Relaxed structures: F-43m BP(110) on P63/mmc MoTe2(0001)

4 cells of BP(110) on 5 of MoTe2(0001), with [1-10] along [1-100]; the film is strained by −2.1% and −4.1% in the plane and +0.9% along its normal. The learned potential PET-MAD placed the film on the substrate, for up to three pairs of terminations. DFT then relaxed up to 6 Å on each side of the interface, with the rest of the substrate held and the rest of the film rigid, and the same atoms of each slab alone.

The interface (56 B, 20 Mo, 56 P and 40 Te atoms), relaxed in r2SCAN+rVV10:
172
Lattice="0 6.1415 0 -8.8645 -3.0708 0 0 0 64" pbc="T T F"
Te -7.097 -2.047 7.331
Te -5.324 1.024 7.331
Te -1.778 1.024 7.331
Te -3.551 4.094 7.331
Te -0.005 4.094 7.331
Mo -5.326 -1.023 9.121
Mo -7.099 2.048 9.121
Mo -3.553 2.048 9.121
Mo -0.007 2.048 9.121
Mo -1.78 5.119 9.121
Te -7.098 -2.047 10.915
Te -5.325 1.024 10.915
Te -1.779 1.024 10.915
Te -3.552 4.094 10.915
Te -0.006 4.094 10.915
Te -5.319 -1.024 14.392
Te -7.092 2.047 14.392
Te -3.546 2.047 14.392
Te 0 2.047 14.392
Te -1.773 5.118 14.392
Mo -7.092 -2.047 16.188
Mo -5.319 1.024 16.188
Mo -1.773 1.024 16.188
Mo -3.546 4.094 16.188
Mo 0 4.094 16.188
Te -5.319 -1.024 17.983
Te -7.092 2.047 17.983
Te -3.546 2.047 17.983
Te 0 2.047 17.983
Te -1.773 5.118 17.983
Te -7.092 -2.047 21.512
Te -5.319 1.024 21.512
Te -1.773 1.024 21.512
Te -3.546 4.094 21.512
Te 0 4.094 21.512
Mo -5.319 -1.024 23.307
Mo -7.092 2.047 23.307
Mo -3.546 2.047 23.307
Mo 0 2.047 23.307
Mo -1.773 5.118 23.307
Te -7.092 -2.047 25.103
Te -5.319 1.024 25.103
Te -1.773 1.024 25.103
Te -3.546 4.094 25.103
Te 0 4.094 25.103
Te -5.305 -1.023 28.545
Te -7.08 2.04 28.548
Te -1.763 5.112 28.544
Te -8.851 -1.02 28.55
Te -3.533 2.047 28.554
Mo -7.074 -2.055 30.332
Mo -8.858 1.033 30.347
Mo -5.309 1.02 30.344
Mo -1.757 1.009 30.335
Mo -3.535 4.101 30.344
Te -8.848 -1.026 32.105
Te -5.32 -1.025 32.131
Te -7.073 2.043 32.144
Te -3.519 2.044 32.118
Te -1.77 5.115 32.154
P -8.579 -2.56 35.338
P -8.58 0.514 35.339
P -4.149 0.518 35.338
P -4.144 3.577 35.338
B -7.615 -1.024 35.837
B -3.181 -1.024 35.825
B -7.604 2.046 35.827
B -3.173 2.046 35.838
P -6.244 -1.023 37.138
B -5.123 0.511 37.129
B -0.691 0.512 37.128
P -6.241 2.047 37.137
P -1.809 2.047 37.142
B -5.124 3.583 37.126
B -0.692 3.583 37.128
P -1.813 5.118 37.132
P -8.467 -2.561 38.748
P -8.467 0.511 38.748
P -4.035 0.51 38.748
P -4.035 3.582 38.747
B -7.336 -1.025 38.773
B -7.335 2.046 38.771
B -2.904 2.046 38.774
B -2.902 5.117 38.77
P -6.244 -1.025 40.377
B -5.113 0.51 40.373
B -0.681 0.51 40.373
P -6.244 2.046 40.376
P -1.812 2.046 40.377
B -5.113 3.582 40.372
B -0.681 3.582 40.373
P -1.812 5.117 40.376
P -8.461 -2.561 41.989
B -7.329 -1.025 41.989
P -8.461 0.51 41.989
P -4.029 0.51 41.989
B -7.329 2.046 41.989
B -2.897 2.046 41.989
P -4.029 3.581 41.989
B -2.897 5.116 41.989
P -6.245 -1.025 43.605
B -5.113 0.51 43.605
B -0.68 0.51 43.605
P -6.245 2.046 43.605
P -1.813 2.046 43.605
B -5.113 3.581 43.605
B -0.68 3.581 43.605
P -1.813 5.116 43.605
P -8.461 -2.561 45.22
B -7.329 -1.025 45.221
P -8.461 0.51 45.22
P -4.029 0.51 45.22
B -7.329 2.046 45.221
B -2.897 2.046 45.221
P -4.029 3.581 45.22
B -2.897 5.116 45.221
P -6.245 -1.025 46.836
B -5.113 0.51 46.836
B -0.68 0.51 46.836
P -6.245 2.046 46.836
P -1.813 2.046 46.836
B -5.113 3.581 46.836
B -0.68 3.581 46.836
P -1.813 5.116 46.836
P -8.461 -2.561 48.451
B -7.329 -1.025 48.452
P -8.461 0.51 48.451
P -4.029 0.51 48.451
B -7.329 2.046 48.452
B -2.897 2.046 48.452
P -4.029 3.581 48.451
B -2.897 5.116 48.452
P -6.245 -1.025 50.067
B -5.113 0.51 50.067
B -0.68 0.51 50.067
P -6.245 2.046 50.067
P -1.813 2.046 50.067
B -5.113 3.581 50.067
B -0.68 3.581 50.067
P -1.813 5.116 50.067
P -8.461 -2.561 51.683
B -7.329 -1.025 51.683
P -8.461 0.51 51.683
P -4.029 0.51 51.683
B -7.329 2.046 51.683
B -2.897 2.046 51.683
P -4.029 3.581 51.683
B -2.897 5.116 51.683
P -6.248 -1.026 53.304
B -5.113 0.509 53.283
B -0.681 0.509 53.283
P -6.248 2.044 53.304
P -1.816 2.044 53.304
B -5.113 3.58 53.283
B -0.681 3.58 53.283
P -1.816 5.115 53.304
P -8.449 -2.562 54.908
B -7.328 -1.026 54.941
P -8.449 0.509 54.908
P -4.017 0.509 54.908
B -7.328 2.044 54.941
B -2.896 2.044 54.941
P -4.017 3.579 54.908
B -2.896 5.115 54.941
B -5.38 0.51 56.207
B -0.948 0.51 56.207
B -5.38 3.581 56.207
B -0.948 3.581 56.207
P -6.334 -1.026 56.715
P -6.334 2.045 56.715
P -1.902 2.045 56.715
P -1.902 5.116 56.715

The strained slab of F-43m BP(110) alone (56 B and 56 P atoms), relaxed in r2SCAN+rVV10:
112
Lattice="0 6.1415 0 -8.8645 -3.0708 0 0 0 34.56" pbc="T T F"
P -8.584 -2.568 6.579
P -8.584 0.503 6.579
P -4.152 0.503 6.58
P -4.152 3.574 6.579
B -7.623 -1.033 7.095
B -3.191 -1.032 7.096
B -7.623 2.038 7.096
B -3.19 2.038 7.096
P -6.25 -1.032 8.394
B -5.129 0.503 8.375
B -0.696 0.503 8.375
P -6.249 2.039 8.394
P -1.817 2.038 8.394
B -5.129 3.574 8.375
B -0.697 3.574 8.375
P -1.817 5.109 8.394
P -8.474 -2.568 10
B -7.343 -1.032 10.027
P -8.475 0.503 10
P -4.042 0.504 9.999
B -7.343 2.038 10.027
B -2.911 2.039 10.027
P -4.043 3.574 10
B -2.911 5.11 10.027
P -6.253 -1.032 11.631
B -5.122 0.504 11.625
B -0.69 0.504 11.625
P -6.253 2.039 11.631
P -1.821 2.039 11.631
B -5.122 3.575 11.625
B -0.69 3.575 11.625
P -1.821 5.11 11.631
P -8.471 -2.567 13.241
B -7.339 -1.031 13.242
P -8.471 0.504 13.241
P -4.039 0.504 13.241
B -7.339 2.039 13.242
B -2.906 2.039 13.242
P -4.039 3.575 13.241
B -2.906 5.11 13.242
P -6.255 -1.031 14.857
B -5.123 0.504 14.857
B -0.69 0.504 14.857
P -6.255 2.039 14.857
P -1.823 2.039 14.857
B -5.123 3.575 14.857
B -0.69 3.575 14.857
P -1.823 5.11 14.857
P -8.471 -2.567 16.472
B -7.339 -1.031 16.473
P -8.471 0.504 16.472
P -4.039 0.504 16.472
B -7.339 2.039 16.473
B -2.906 2.039 16.473
P -4.039 3.575 16.472
B -2.906 5.11 16.473
P -6.255 -1.031 18.088
B -5.123 0.504 18.088
B -0.69 0.504 18.088
P -6.255 2.039 18.088
P -1.823 2.039 18.088
B -5.123 3.575 18.088
B -0.69 3.575 18.088
P -1.823 5.11 18.088
P -8.471 -2.567 19.704
B -7.339 -1.031 19.704
P -8.471 0.504 19.704
P -4.039 0.504 19.704
B -7.339 2.039 19.704
B -2.906 2.039 19.704
P -4.039 3.575 19.704
B -2.906 5.11 19.704
P -6.255 -1.031 21.319
B -5.123 0.504 21.32
B -0.69 0.504 21.32
P -6.255 2.039 21.319
P -1.823 2.039 21.319
B -5.123 3.575 21.32
B -0.69 3.575 21.32
P -1.823 5.11 21.319
P -8.471 -2.567 22.935
B -7.339 -1.031 22.935
P -8.471 0.504 22.935
P -4.039 0.504 22.935
B -7.339 2.039 22.935
B -2.906 2.039 22.935
P -4.039 3.575 22.935
B -2.906 5.11 22.935
B -5.123 0.503 24.535
B -0.69 0.503 24.535
B -5.123 3.573 24.535
B -0.69 3.574 24.535
P -6.258 -1.032 24.557
P -6.258 2.038 24.557
P -1.825 2.038 24.557
P -1.825 5.109 24.557
P -8.459 -2.568 26.16
B -7.338 -1.033 26.193
P -8.459 0.502 26.16
P -4.027 0.502 26.16
B -7.338 2.038 26.193
B -2.906 2.038 26.193
P -4.027 3.573 26.16
B -2.906 5.109 26.193
B -5.39 0.504 27.459
B -0.957 0.504 27.459
B -5.39 3.575 27.459
B -0.957 3.575 27.459
P -6.344 -1.032 27.967
P -6.344 2.039 27.967
P -1.912 2.039 27.967
P -1.912 5.11 27.967
